Relaxed surfaces of As4Cu6Mg3S12 (R3)

Miller indices refer to the conventional cell with roughly a = 13.8 Å, c = 9.4 Å. A slab's termination, or an adsorbate's site, needn't be the most stable one. Unless it was free, the lattice is the bulk crystal's, which may come from another functional.

A (01-12) slab (12 As, 18 Cu, 9 Mg and 36 S atoms), relaxed in r2SCAN with the first 27 atoms held:
75
Lattice="8.4369 0 0 0 13.5898 0 0 0 27.032" pbc="T T F"
Mg 3.417 0.444 11.218
S 0.853 5.663 11.487
Cu 2.689 4.273 11.642
S 8.409 9.267 11.832
Cu 1.691 7.729 12.022
S 7.376 13.103 12.086
Mg 0.753 11.492 12.271
S 6.69 3.255 12.511
Mg 0.038 1.654 12.554
As 7.524 5.377 12.855
S 5.171 10.484 13.115
As 6.628 8.769 13.209
S 4.168 0.595 13.53
Cu 5.824 12.608 13.738
S 3.348 4.238 13.836
Cu 5.037 2.701 14.034
As 4.344 6.238 14.112
S 2.708 7.862 14.086
S 1.837 11.548 14.452
Cu 3.533 9.955 14.629
S 0.879 1.447 14.831
S 0.056 5.031 14.98
As 2.638 0 15.139
Cu 1.763 3.504 15.343
S 7.709 9.045 15.29
Mg 0.909 7.239 15.545
S 6.782 12.458 15.814
S 3.007 12.342 7.027
S 2.389 2.393 7.537
S 1.387 6.3 7.518
Cu 3.747 0.63 8.065
S 0.69 9.969 8.093
Cu 4.651 11.616 8.12
Mg 2.724 4.622 8.371
Mg 2.226 8.196 8.51
As 1.38 12.021 8.591
S 7.731 3.689 8.788
As 0.649 1.968 8.914
S 6.589 7.301 9.007
Cu 8.41 5.861 9.301
Cu 7.601 9.243 9.643
S 5.993 10.982 9.619
S 5.194 1.079 9.691
As 6.885 13.067 9.804
S 4.378 4.742 10.139
Cu 6.08 3.162 10.252
S 3.449 8.253 10.563
As 5.295 6.801 10.729
S 2.537 11.815 10.662
S 1.791 2.236 11.019
Cu 4.273 10.335 11.006
Cu 0.155 11.063 15.951
S 5.879 2.501 16.149
Cu 7.568 0.961 16.32
S 4.998 6.31 16.382
Mg 6.773 4.657 16.712
S 4.274 9.991 16.777
Mg 6.082 8.411 17.001
As 4.953 12.151 17.153
S 2.645 3.702 17.456
Cu 3.147 5.819 17.494
As 4.138 1.971 17.642
Cu 2.322 9.611 17.716
S 1.745 7.457 17.848
S 0.808 11.13 18.162
As 1.801 13.121 18.306
S 0.134 1.059 18.425
Cu 0.727 3.213 18.42
S 7.761 4.844 18.935
Cu 7.369 10.357 19.052
S 6.916 8.222 19.281
S 5.707 11.828 19.288
Mg 6.427 0.515 19.359
As 0.259 6.828 19.535
S 5.034 2.404 19.605

A (01-12) slab (12 As, 18 Cu, 9 Mg and 36 S atoms), relaxed in r2SCAN with the first 27 atoms held:
75
Lattice="8.4369 0 0 0 13.5898 0 0 0 27.032" pbc="T T F"
Mg 3.417 0.444 11.218
S 0.853 5.663 11.487
Cu 2.689 4.273 11.642
S 8.409 9.267 11.832
Cu 1.691 7.729 12.022
S 7.376 13.103 12.086
Mg 0.753 11.492 12.271
S 6.69 3.255 12.511
Mg 0.038 1.654 12.554
As 7.524 5.377 12.855
S 5.171 10.484 13.115
As 6.628 8.769 13.209
S 4.168 0.595 13.53
Cu 5.824 12.608 13.738
S 3.348 4.238 13.836
Cu 5.037 2.701 14.034
As 4.344 6.238 14.112
S 2.708 7.862 14.086
S 1.837 11.548 14.452
Cu 3.533 9.955 14.629
S 0.879 1.447 14.831
S 0.056 5.031 14.98
As 2.638 0 15.139
Cu 1.763 3.504 15.343
S 7.709 9.045 15.29
Mg 0.909 7.239 15.545
S 6.782 12.458 15.814
S 3.008 12.34 7.02
S 2.383 2.386 7.539
S 1.382 6.298 7.513
Cu 3.746 0.626 8.062
S 0.687 9.971 8.091
Cu 4.649 11.617 8.119
Mg 2.716 4.617 8.368
Mg 2.218 8.194 8.51
As 1.38 12.022 8.585
S 7.732 3.692 8.795
As 0.646 1.967 8.922
S 6.595 7.306 9.011
Cu 8.416 5.865 9.302
Cu 7.597 9.256 9.645
S 5.988 10.986 9.622
S 5.194 1.079 9.688
As 6.886 13.067 9.806
S 4.373 4.743 10.133
Cu 6.074 3.162 10.253
S 3.449 8.253 10.559
As 5.294 6.801 10.728
S 2.534 11.817 10.658
S 1.792 2.235 11.022
Cu 4.267 10.335 11.009
Cu 0.153 11.068 15.949
S 5.878 2.494 16.151
Cu 7.573 0.957 16.321
S 4.996 6.309 16.379
Mg 6.77 4.65 16.713
S 4.269 9.995 16.78
Mg 6.077 8.414 16.999
As 4.953 12.156 17.156
S 2.64 3.699 17.456
Cu 3.146 5.815 17.492
As 4.132 1.967 17.644
Cu 2.323 9.607 17.728
S 1.744 7.454 17.848
S 0.812 11.133 18.158
S 0.137 1.053 18.428
Cu 0.725 3.207 18.427
As 1.807 13.11 18.429
S 7.756 4.84 18.936
Cu 7.374 10.355 19.05
S 6.916 8.22 19.276
S 5.717 11.832 19.288
Mg 6.432 0.524 19.366
As 0.255 6.823 19.533
S 5.026 2.405 19.606

A (01-12) slab (12 As, 18 Cu, 9 Mg and 36 S atoms), relaxed in r2SCAN with the first 27 atoms held:
75
Lattice="8.4369 0 0 0 13.5898 0 0 0 27.1104" pbc="T T F"
Cu 2.689 4.273 11.297
S 8.409 9.267 11.487
Cu 1.691 7.729 11.677
S 7.376 13.103 11.741
Mg 0.753 11.492 11.926
Mg 0.038 1.654 12.209
S 6.69 3.255 12.166
As 7.524 5.377 12.51
S 5.171 10.484 12.77
As 6.628 8.769 12.864
S 4.168 0.595 13.185
Cu 5.824 12.608 13.393
S 3.348 4.238 13.491
Cu 5.037 2.701 13.689
S 2.708 7.862 13.741
As 4.344 6.238 13.767
S 1.837 11.548 14.107
Cu 3.533 9.955 14.284
S 0.879 1.447 14.486
S 0.056 5.031 14.635
As 2.638 0 14.794
S 7.709 9.045 14.945
Cu 1.763 3.504 14.998
Mg 0.909 7.239 15.2
S 6.782 12.458 15.469
Cu 0.181 11.068 15.624
S 5.901 2.472 15.814
S 2.273 2.519 7.057
S 1.328 6.437 7.14
S 0.568 10.149 7.886
Cu 3.916 1.578 8.027
Mg 2.595 4.727 8.041
Mg 2.027 8.278 8.31
S 7.709 3.743 8.407
As 1.419 12.088 8.39
As 0.573 2.008 8.546
S 6.558 7.348 8.663
Cu 8.389 5.947 8.936
S 5.818 11.024 9.117
Cu 7.384 9.39 9.364
As 6.943 12.859 9.435
S 5.353 1.094 9.496
S 4.34 4.752 9.748
Cu 6.098 3.244 9.921
S 3.433 8.273 10.231
As 5.27 6.802 10.368
S 2.568 11.818 10.356
S 1.777 2.241 10.634
Cu 4.325 10.325 10.673
Mg 3.441 0.469 10.854
S 0.831 5.672 11.099
Cu 7.621 0.925 16
S 4.922 6.297 16.037
Mg 6.731 4.679 16.302
S 4.272 9.994 16.442
Mg 6.061 8.384 16.644
As 4.952 12.16 16.818
S 2.748 3.814 17.063
As 4.125 2.028 17.274
Cu 2.341 9.502 17.406
S 1.773 7.354 17.482
S 0.897 11.117 17.8
Cu 3.639 5.782 17.873
Cu 0.873 3.187 18.006
S 0.284 1.044 18.059
As 1.861 13.018 18.435
S 7.838 4.785 18.508
Cu 7.427 10.394 18.68
Mg 6.564 0.553 18.92
S 6.972 8.258 18.908
S 5.783 11.879 18.935
As 0.308 6.875 19.171
S 5.096 2.413 19.279
Cu 5.745 4.584 19.319
S 4.4 6.119 19.855

A (01-12) slab (12 As, 18 Cu, 9 Mg and 36 S atoms), relaxed in r2SCAN with the first 27 atoms held:
75
Lattice="8.4369 0 0 0 13.5898 0 0 0 27.1104" pbc="T T F"
Cu 2.689 4.273 11.297
S 8.409 9.267 11.487
Cu 1.691 7.729 11.677
S 7.376 13.103 11.741
Mg 0.753 11.492 11.926
Mg 0.038 1.654 12.209
S 6.69 3.255 12.166
As 7.524 5.377 12.51
S 5.171 10.484 12.77
As 6.628 8.769 12.864
S 4.168 0.595 13.185
Cu 5.824 12.608 13.393
S 3.348 4.238 13.491
Cu 5.037 2.701 13.689
S 2.708 7.862 13.741
As 4.344 6.238 13.767
S 1.837 11.548 14.107
Cu 3.533 9.955 14.284
S 0.879 1.447 14.486
S 0.056 5.031 14.635
As 2.638 0 14.794
S 7.709 9.045 14.945
Cu 1.763 3.504 14.998
Mg 0.909 7.239 15.2
S 6.782 12.458 15.469
Cu 0.181 11.068 15.624
S 5.901 2.472 15.814
S 2.264 2.521 7.052
S 1.333 6.435 7.141
S 0.572 10.14 7.881
Cu 3.911 1.589 8.025
Mg 2.604 4.723 8.033
Mg 2.039 8.28 8.302
S 7.703 3.75 8.409
As 1.388 12.092 8.406
As 0.569 2.015 8.547
S 6.561 7.345 8.664
Cu 8.393 5.945 8.937
S 5.83 11.027 9.114
Cu 7.391 9.383 9.362
As 6.954 12.862 9.433
S 5.34 1.1 9.5
S 4.338 4.756 9.748
Cu 6.09 3.237 9.919
S 3.438 8.275 10.231
As 5.27 6.802 10.369
S 2.567 11.816 10.356
S 1.776 2.242 10.633
Cu 4.332 10.332 10.666
Mg 3.438 0.466 10.856
S 0.832 5.673 11.099
Cu 7.617 0.928 15.996
S 4.917 6.296 16.039
Mg 6.729 4.68 16.305
S 4.27 9.993 16.444
Mg 6.059 8.384 16.643
As 4.953 12.158 16.823
S 2.743 3.805 17.062
As 4.13 2.024 17.274
Cu 2.338 9.501 17.402
S 1.77 7.354 17.477
S 0.892 11.114 17.804
Cu 3.621 5.775 17.871
Cu 0.865 3.191 18.009
S 0.277 1.046 18.057
As 1.882 13.03 18.354
S 7.834 4.789 18.512
Cu 7.425 10.387 18.682
Mg 6.564 0.544 18.931
S 6.964 8.252 18.905
S 5.78 11.872 18.938
As 0.306 6.882 19.171
S 5.102 2.411 19.278
Cu 5.742 4.59 19.324
S 4.338 6.064 19.876

A (02-21) slab (12 As, 18 Cu, 9 Mg and 36 S atoms), relaxed in r2SCAN with the first 30 atoms held:
75
Lattice="10.0023 0 0 -0.7703 9.9726 0 0 0 28.6924" pbc="T T F"
Cu 4.295 3.945 11.43
Cu 5.87 0.389 11.585
S 2.893 9.648 11.573
Cu 6.459 6.961 12.134
S 4.295 6.094 12.239
S 5.659 2.478 12.542
Cu 7.79 3.32 12.481
As 8.485 9.906 12.605
S 6.416 9.095 12.97
Mg -0.103 6.496 13.235
S 7.735 5.469 13.341
S 9.377 2.033 13.549
Cu 1.52 2.899 13.501
Mg 2.144 9.529 13.885
S -0.164 8.748 14.155
S 1.52 5.069 14.358
As 3.68 5.853 14.441
As 5.01 2.689 14.688
S 2.926 1.728 14.903
Cu 5.629 8.822 15.121
S 3.487 8.004 15.228
As 6.936 5.528 15.503
S 6.269 1.053 15.834
Mg 8.518 1.979 15.788
S 7.197 7.624 16.286
Cu 9.296 8.575 16.404
S 8.665 4.305 16.547
Cu 0.869 5.019 16.559
Cu 2.228 1.618 17.107
S 0.064 0.751 17.213
S 8.675 2.706 7.267
As 3.662 5.316 7.573
S -0.332 7.682 7.626
Cu 0.907 2.545 7.865
S 1.602 4.663 7.886
Cu 1.671 8.59 8.05
S 2.43 0.911 8.434
S 3.611 7.533 8.456
Mg 7.516 4.613 8.691
As 8.662 1.528 9.158
S 5.047 4.232 9.151
Cu 5.601 8.293 9.181
S 6.458 0.548 9.349
Mg 4.455 1.904 9.418
As 9.141 8.008 9.683
S 7.156 6.85 9.841
Cu 0.789 4.312 10.028
S 8.653 3.421 10.44
As 1.794 0.86 10.667
Mg 2.775 7.304 10.74
S 0.529 6.419 10.899
S 2.232 2.987 11.298
As 4.133 4.69 17.491
S 0.654 7.107 17.529
Cu 2.771 7.97 17.511
S 2.169 3.759 17.984
Mg 5.589 1.192 18.169
S 3.435 0.149 18.438
Cu 6.568 7.48 18.478
S 4.38 6.704 18.591
S 5.669 3.513 18.926
Mg 8.053 4.284 18.911
S 6.573 9.735 19.075
As 9.519 0.6 19.431
As -0.007 7.263 19.742
S 7.916 6.415 19.961
S 9.274 2.654 20.21
Cu 1.427 3.528 20.18
Cu 4.376 2.952 20.488
As 2.595 0.157 20.628
Mg 3.1 6.949 20.597
Cu 5.251 9.408 20.687
S 1.139 5.684 20.948
S 2.741 2.212 21.566
S 3.499 9.002 21.82

A (10-11) slab (8 As, 12 Cu, 6 Mg and 24 S atoms), relaxed in r2SCAN with the first 21 atoms held:
50
Lattice="8.4369 0 0 -2.5079 8.0556 0 0 0 28.7033" pbc="T T F"
S 4.168 3.221 11.606
Cu 1.763 6.649 11.573
Mg 0.753 0.274 11.99
S 0.879 4.639 12.245
Cu 5.824 2.003 12.628
S 5.901 6.217 12.814
S 2.664 7.933 13.243
As 2.638 3.584 13.283
S 1.837 1.492 13.799
Cu -0.817 5.021 13.801
As 4.12 6.537 14.244
S 6.782 2.991 14.459
Cu 3.533 0.244 14.804
Cu 0.181 1.903 15.336
S 0.2 6.242 15.47
As 5.016 3.485 15.767
S 5.201 7.887 15.851
As 1.837 4.887 16.365
S 4.182 1.511 16.617
Mg -1.599 6.501 17.036
S 0.84 3.051 17.206
S 0.842 6.466 7.229
S 5.257 1.442 8.048
S 1.734 3.098 8.408
Cu 6.017 3.389 8.444
As -0.811 7.03 8.414
Cu 2.193 5.237 8.528
As 6.909 0.269 9.064
S 6.785 5.051 9.503
Mg 3.412 1.936 9.603
S 3.373 6.477 9.928
Mg 0.175 3.545 10.117
S 0.088 7.832 10.48
Cu 5.005 5.251 10.928
S 7.382 1.55 10.987
Mg 5.952 0.155 17.493
S 5.942 4.373 17.779
Cu 2.497 1.771 18.162
S 2.334 6.149 18.287
Cu -0.709 3.382 18.858
S -0.843 7.82 18.975
S 6.943 1.262 19.44
Mg 4.202 5.012 19.408
Cu 0.441 6.085 19.521
S 3.197 2.887 20.074
Cu 5.062 1.87 20.248
As 0.113 0.105 20.711
S 0.002 4.353 20.791
S 5.183 6.237 21.223
As 1.57 3.116 21.67

A (13-44) slab (24 As, 36 Cu, 18 Mg and 72 S atoms), relaxed in r2SCAN with the first 50 atoms held:
150
Lattice="15.9958 0 0 1.8045 16.3712 0 0 0 24.1519" pbc="T T F"
S 5.281 15.266 10.949
As 3.85 5.692 11.047
As 5.891 10.77 10.959
S 9.105 13.785 11.033
Cu 2.238 0.848 11.117
Mg 7.515 4.498 11.063
S 14.266 6.431 11.115
As 16.492 6.777 11.118
S 3.649 10.248 11.075
S 16.054 11.506 11.11
Cu 2.306 12.133 11.122
Mg 7.68 15.756 11.079
S 0.089 0.01 11.186
S 12.558 1.213 11.214
Cu 14.771 1.888 11.226
S 8.754 2.385 11.157
Mg 11.079 3.101 11.153
S 5.213 3.839 11.199
S 10.593 7.601 11.225
S 7.066 8.863 11.196
Cu 9.262 9.518 11.222
S 12.584 12.597 11.204
Cu 11.303 14.502 11.213
Cu 12.806 8.211 11.272
As 14.742 13.383 11.309
S 16.827 8.353 12.843
As 1.441 3.857 12.854
S 4.655 6.872 12.928
As 17.201 15.151 12.942
S 15.195 3.335 12.97
S 11.604 4.593 13.004
Cu 13.852 5.22 13.016
Mg 3.23 8.843 12.973
Cu 15.588 10.307 13.011
Mg 8.434 12.559 13.047
Mg 4.869 13.956 12.957
S 11.621 15.89 13.009
As 13.846 16.235 13.012
S 6.143 0.688 13.119
S 2.616 1.95 13.09
Cu 4.812 2.605 13.116
S 8.134 5.684 13.098
Cu 6.853 7.589 13.108
S 13.439 9.468 13.081
S 9.912 10.671 13.109
Cu 12.126 11.347 13.12
S 6.108 11.843 13.051
S 2.567 13.297 13.094
Cu 8.356 1.298 13.167
As 10.291 6.47 13.203
S 12.57 12.716 7.012
As 7.338 4.737 7.148
S 10.795 7.754 7.136
S 7.142 8.699 7.078
S 16.364 11.248 7.128
S 17.443 16.058 7.121
S 14.084 6.404 7.22
As 13.012 8.395 7.159
S 1.652 4.834 7.341
S 3.766 9.805 7.323
S 12.049 1.283 7.442
As 11.009 3.217 7.382
S 5.371 3.917 7.396
Mg 14.873 13.034 7.421
S 5.393 14.893 7.442
S 8.989 13.718 7.469
Mg 14.421 1.518 7.83
Cu 9.203 9.194 7.805
Cu 11.171 14.182 7.839
Mg 1.798 0.071 7.921
Cu 16.195 6.523 7.868
As 5.828 10.276 7.9
Cu 2.447 11.514 7.912
Cu 3.737 5.4 7.953
Cu 7.535 15.352 7.951
As 8.547 1.372 9.039
Mg 12.09 11.499 8.99
S 6.263 0.801 9.098
S 7.935 5.855 9.078
Mg 10.378 6.419 9.076
Mg 15.62 10.127 9.074
S 2.673 1.974 9.166
Cu 4.898 2.651 9.237
S 11.766 4.381 9.183
Cu 13.966 5.241 9.167
Cu 6.759 7.9 9.152
As 8.307 12.518 9.186
S 2.735 13.331 9.195
As 4.959 13.607 9.243
S 15.159 3.224 9.336
S 4.564 6.947 9.333
S 0.989 8.1 9.298
Cu 3.178 8.824 9.329
S 13.271 9.344 9.281
S 9.765 10.746 9.314
Cu 17.308 15.232 9.275
S 11.497 15.809 9.301
Cu 11.884 0.021 9.351
As 1.39 3.895 9.353
S 15.097 14.539 9.356
S 12.362 1.443 14.74
As 12.741 8.177 14.847
As 14.851 13.301 14.78
S 1.938 16.365 14.819
Cu 2.326 0.613 14.95
S 8.954 2.537 14.907
Cu 11.144 3.439 14.938
S 1.687 4.913 14.914
Mg 16.431 7.049 14.919
S 7.154 8.945 14.906
S 12.575 12.811 14.896
S 8.932 14.101 14.943
Cu 11.183 14.648 14.935
Mg 14.767 2.071 15.017
S 5.421 3.696 15.018
Mg 4.014 5.676 15.01
S 14.112 6.325 15.011
As 9.383 9.348 14.965
S 3.589 10.16 14.957
S 16.096 11.412 14.995
S 5.514 15.197 14.975
Cu 7.631 4.439 15.056
Cu 5.823 10.792 15.197
Cu 2.282 12.102 15.232
As 7.746 16.209 15.204
Cu 7.978 12.549 16.206
As 10.041 5.94 16.347
Cu 6.723 7.253 16.28
Cu 15.64 9.72 16.329
Mg 11.914 11.017 16.306
Cu 5.239 13.459 16.3
Cu 13.41 4.663 16.374
Mg 13.658 16.162 16.409
As 8.184 1.21 16.527
Cu 1.004 3.375 16.457
Mg 17.55 14.618 16.455
S 9.516 10.874 16.625
As 4.821 2.224 16.694
S 13.471 9.251 16.723
S 2.669 1.931 16.772
S 4.536 7.148 16.846
S 1.175 8.242 16.903
S 15.134 14.285 16.872
S 11.364 15.857 16.898
S 11.299 4.279 17.04
S 7.978 5.56 17.017
As 3.308 9.081 16.971
S 14.917 3.18 17.091
S 3.163 13.065 17.064
S 6.222 11.756 17.152
